Relaxed point defects in Lu2MoO6 (C2/c)

Each is one defect in a periodic cell, named by the atoms that it adds and removes. Nearby atoms may have rearranged, and its site needn't be the most stable one. Unless it was free, the lattice is the bulk crystal's, which may come from another functional.

Ti in place of one Lu atom (Lu15Mo8O48Ti, charge +1), loosely relaxed in r2SCAN:
72
Lattice="6.4243 5.4325 4.9706 -6.4243 5.4325 -4.9706 -3.3617 0 9.9644" pbc="T T T"
Lu -4.361 4.177 -3.023
O -5.921 5.245 -2.063
O -3.289 6.011 -1.795
O -3.273 3.31 -1.183
O -1.623 7.983 -0.787
Lu -5.216 6.738 -0.59
O -1.021 2.636 -0.356
O -1.312 5.295 0.181
Mo -2.576 4.031 0.353
O -6.765 5.621 0.408
O -4.099 4.91 0.749
Lu -0.407 1.153 1.245
O -4.029 7.641 1.313
Ti -0.329 7.08 1.467
O -2.384 3.082 1.874
Lu -6.045 4.146 1.905
O -1.62 8.229 1.951
Mo 1.733 3.993 2.166
O 0.448 5.245 2.353
O -2.163 5.735 2.622
Mo -3.528 6.837 2.837
O 0.136 2.584 2.876
O -7.632 5.187 2.896
O 0.664 7.797 3.1
O -4.992 5.906 3.233
O -5.024 3.167 3.823
O 2.313 3.335 3.752
Lu -1.287 3.935 3.754
Lu -1.242 9.707 3.767
O 2.438 6.042 4.285
O -3.122 7.835 4.264
Lu -6.926 6.683 4.393
O -2.704 2.55 4.605
O 5.081 5.294 4.571
Mo 0.941 6.921 4.707
O -0.329 5.707 4.923
O -3.029 5.119 5.071
Mo -4.33 3.911 5.322
O -8.461 5.55 5.388
O -0.642 8.283 5.38
Lu 3.543 4.172 5.521
O -0.14 2.993 5.617
O -5.788 4.862 5.736
Lu -2.107 1.135 6.245
Lu -2.103 6.894 6.241
O -5.787 7.611 6.21
O 1.569 7.587 6.26
O 1.607 4.839 6.745
O -4.081 3.014 6.864
O -3.503 8.31 7.011
Mo 0.14 3.9 7.147
O 4.26 5.588 7.074
O -1.148 5.116 7.405
O -3.804 5.762 7.595
Mo -5.159 6.935 7.765
O -1.524 2.543 7.885
Lu 2.719 6.693 8.08
O -1.093 7.81 8.195
O 0.805 3.155 8.654
Lu -2.92 3.961 8.724
Lu -3.003 9.683 8.693
O 0.811 5.92 9.246
O 3.419 5.207 9.572
Mo -0.666 6.827 9.63
O -1.953 5.66 9.895
O -2.639 8.17 10.489
O -1.852 3.014 10.628
Lu 1.84 4.142 10.556
O -0.197 7.638 11.166
O -0.109 4.863 11.76
O 2.537 5.631 12.06
Lu 1.011 6.775 13.069

Ti in place of one Lu atom (Lu15Mo8O48Ti, charge -1, atomic moments summing to 1.8 μB), loosely relaxed in r2SCAN:
72
Lattice="6.4243 5.4325 4.9706 -6.4243 5.4325 -4.9706 -3.3617 0 9.9644" pbc="T T T"
Lu -4.399 4.137 -3.023
O -5.965 5.224 -2.081
O -3.34 5.927 -1.851
O -3.26 3.255 -1.219
Lu -5.168 6.712 -0.618
O -1.628 7.699 -0.522
O -1.007 2.528 -0.396
O -1.234 5.158 0.098
Mo -2.605 3.969 0.328
O -6.771 5.666 0.388
O -4.102 4.955 0.703
Ti -0.717 7.087 1.075
Lu -0.417 1.127 1.243
O -4.119 7.689 1.26
O -2.354 3.09 1.892
Lu -5.984 4.222 1.886
O -1.71 8.326 2.003
Mo 1.761 3.942 2.13
O 0.505 5.157 2.387
O -2.053 5.842 2.482
Mo -3.49 6.931 2.796
O 0.178 2.567 2.861
O -7.619 5.2 2.881
O -4.982 5.958 3.204
O 0.682 7.898 3.217
O 2.449 3.239 3.671
Lu -1.262 4 3.69
O -4.999 3.188 3.776
Lu -1.263 9.691 3.783
O 2.425 5.994 4.306
O -3.118 7.825 4.349
Lu -6.889 6.683 4.373
O -2.676 2.559 4.573
O 5.068 5.187 4.562
Mo 0.943 6.961 4.691
O -0.383 5.781 4.904
O -2.991 5.117 5.001
Mo -4.311 3.931 5.281
O -8.449 5.557 5.381
Lu 3.465 4.19 5.542
O -0.672 8.334 5.467
O -0.151 3.068 5.58
O -5.788 4.853 5.681
Lu -2.117 1.154 6.224
Lu -2.137 6.908 6.232
O -5.843 7.613 6.208
O 1.627 7.679 6.218
O -4.068 3.015 6.821
O 1.567 4.911 6.773
Mo 0.114 3.918 7.138
O 4.229 5.625 7.062
O -3.571 8.307 7.1
O -1.182 5.118 7.39
O -3.808 5.743 7.522
Mo -5.188 6.907 7.753
O -1.501 2.549 7.852
Lu 2.698 6.724 8.069
O -1.127 7.817 8.234
O 0.793 3.2 8.665
Lu -2.977 3.938 8.702
Lu -2.943 9.677 8.713
O 0.773 5.965 9.266
O 3.392 5.22 9.566
Mo -0.732 6.833 9.672
O -1.985 5.624 9.875
O -2.634 8.158 10.501
O -1.869 3.013 10.567
Lu 1.835 4.127 10.569
O -0.199 7.629 11.203
O -0.09 4.872 11.727
O 2.557 5.631 12.066
Lu 0.982 6.704 13.066

Ti in place of one Lu atom (Lu15Mo8O48Ti, atomic moments summing to 0.9 μB), loosely relaxed in r2SCAN:
72
Lattice="6.4243 5.4325 4.9706 -6.4243 5.4325 -4.9706 -3.3617 0 9.9644" pbc="T T T"
Lu -4.366 4.173 -3.026
O -5.946 5.235 -2.078
O -3.319 5.946 -1.83
O -3.235 3.263 -1.204
Lu -5.164 6.712 -0.625
O -1.553 7.727 -0.541
O -1 2.56 -0.384
O -1.283 5.183 0.133
Mo -2.591 3.974 0.336
O -6.746 5.639 0.392
O -4.084 4.92 0.724
Ti -0.574 7.143 1.026
Lu -0.42 1.138 1.248
O -4.045 7.673 1.319
O -2.343 3.054 1.875
Lu -6.025 4.158 1.888
O -1.615 8.271 1.981
Mo 1.767 3.956 2.149
O 0.491 5.16 2.391
O -2.159 5.744 2.552
Mo -3.508 6.853 2.824
O 0.194 2.569 2.87
O -7.602 5.214 2.887
O -4.977 5.935 3.216
O 0.732 7.878 3.2
O 2.471 3.236 3.683
Lu -1.243 3.962 3.721
O -4.987 3.186 3.782
Lu -1.244 9.695 3.774
O 2.441 5.977 4.309
O -3.121 7.83 4.273
Lu -6.917 6.709 4.391
O -2.675 2.557 4.582
O 5.083 5.216 4.559
Mo 0.953 6.933 4.679
O -0.378 5.755 4.9
O -3.013 5.128 5.03
Mo -4.315 3.924 5.299
O -8.454 5.591 5.385
O -0.679 8.31 5.432
Lu 3.509 4.18 5.533
O -0.119 3.033 5.602
O -5.785 4.863 5.681
Lu -2.092 1.15 6.22
Lu -2.118 6.902 6.246
O -5.835 7.63 6.206
O 1.619 7.652 6.213
O -4.068 3.02 6.836
O 1.584 4.886 6.769
Mo 0.122 3.922 7.149
O 4.242 5.597 7.068
O -3.545 8.317 7.066
O -1.173 5.125 7.405
O -3.81 5.749 7.541
Mo -5.174 6.927 7.748
O -1.51 2.559 7.855
Lu 2.704 6.705 8.071
O -1.078 7.83 8.195
O 0.794 3.19 8.664
Lu -2.951 3.955 8.705
Lu -2.938 9.699 8.693
O 0.765 5.95 9.261
O 3.402 5.208 9.568
Mo -0.715 6.86 9.657
O -2.038 5.717 9.884
O -2.556 8.245 10.463
O -1.852 3.057 10.569
Lu 1.819 4.156 10.579
O -0.17 7.652 11.181
O -0.101 4.904 11.738
O 2.565 5.646 12.06
Lu 0.997 6.722 13.058

One O vacancy (Lu24Mo12O71, net moment 2 μB), relaxed in r2SCAN:
107
Lattice="0 -10.865 0 9.786 5.4325 -4.9938 -5.0425 -10.865 14.9466" pbc="T T T"
Lu 9.133 -4.11 -3.655
O 7.483 -2.387 -3.161
O 7.525 -5.191 -2.875
O 7.968 2.899 -2.941
O 7.665 0.321 -2.465
Mo 6.352 1.492 -2.211
Lu 5.927 -4.19 -1.813
O 4.852 0.523 -1.845
O 4.23 -7.701 -1.323
O 4.597 -2.289 -1.152
Lu 8.424 -1.468 -1.193
Lu 3.134 -9.533 -0.656
O 6.639 -8.498 -0.675
O 4.136 -4.975 -0.712
O 6.827 -5.688 -0.402
Mo 2.693 -3.819 -0.366
O 6.987 -2.893 -0.387
O 1.275 -5.011 -0.099
O 6.78 -0.345 0.063
O 1.061 -2.36 0.43
Mo 5.374 -1.538 0.355
Lu 5.21 -6.649 0.583
O 1.478 -7.985 0.668
O 3.777 -0.477 0.689
Lu 7.66 -9.402 1.197
Lu -0.319 -3.906 1.197
O 3.991 -8.614 1.251
O 3.321 -3.282 1.286
O 3.234 -6.039 1.784
O 5.677 -2.285 1.992
Lu 2.217 -1.408 2.015
O 6.277 -7.962 2.059
O 5.946 -5.178 2.068
Mo 1.767 -6.967 2.161
O 0.475 -5.764 2.376
O 5.969 -10.516 2.548
O 0.564 -10.987 2.586
Mo 4.648 -9.352 2.775
O 0.114 -8.295 2.97
Lu 4.411 -4.142 3.103
O 0.7 -3.016 3.118
O 3.182 -10.319 3.209
Lu -1.212 -12.009 3.674
O 2.425 -7.65 3.711
Lu 6.84 -6.579 3.712
Lu 6.843 -1.49 3.724
O 3.147 -2.27 3.834
Lu 1.247 -9.594 4.296
O 4.921 -8.461 4.307
O 2.408 -4.882 4.279
O 5.083 -5.652 4.576
O 5.425 -2.894 4.647
Mo 0.945 -3.926 4.675
O -0.356 -5.119 4.902
O 5.131 -11.198 5.039
O -0.652 -13.416 5.349
Mo 3.844 -12.391 5.349
O -0.284 -10.683 5.288
Lu 3.49 -6.696 5.522
O -0.246 -7.851 5.641
O 2.341 -11.475 5.696
O 1.602 -14.127 6.234
Lu -2.052 -9.722 6.195
O 2.251 -8.706 6.208
Lu 5.968 -4.274 6.28
Lu 0.37 -12.16 6.844
O 1.569 -6.04 6.768
O 4.114 -13.275 6.892
O 4.521 -8.011 6.942
O 4.204 -5.258 7.057
Mo 0.086 -6.962 7.173
O -1.197 -5.753 7.422
O 4.25 -10.572 7.491
Mo 2.942 -9.388 7.736
O -1.165 -11.081 7.869
O -1.525 -8.341 7.893
Lu 2.715 -15.013 8.095
O -0.966 -13.92 8.086
O 1.474 -10.299 8.189
Lu 5.069 -6.763 8.589
O 1.471 -13.041 8.721
O 0.757 -7.651 8.718
O 3.31 -8.434 9.243
O 0.802 -15.71 9.286
Lu -0.496 -9.601 9.39
O 3.74 -13.711 9.536
Mo -0.707 -14.777 9.647
O 3.549 -5.607 9.64
O -2.017 -15.964 9.883
O 3.414 -11.136 9.996
O -2.336 -13.402 10.322
Mo 2.112 -12.322 10.254
O -2.051 -10.646 10.46
O -1.822 -7.811 10.589
Lu 1.875 -6.692 10.558
O 0.626 -11.43 10.672
Lu -3.756 -14.815 11.168
O -0.085 -14.065 11.202
O 0.662 -8.664 11.197
O -0.09 -16.861 11.722
Lu -1.4 -12.181 11.93
Mo -1.562 -17.799 12.13
O -2.892 -16.632 12.357
O -3.131 -19.167 12.887
O -2.808 -13.882 12.966
O -2.949 -11.047 13.105
Lu -4.556 -17.736 13.75
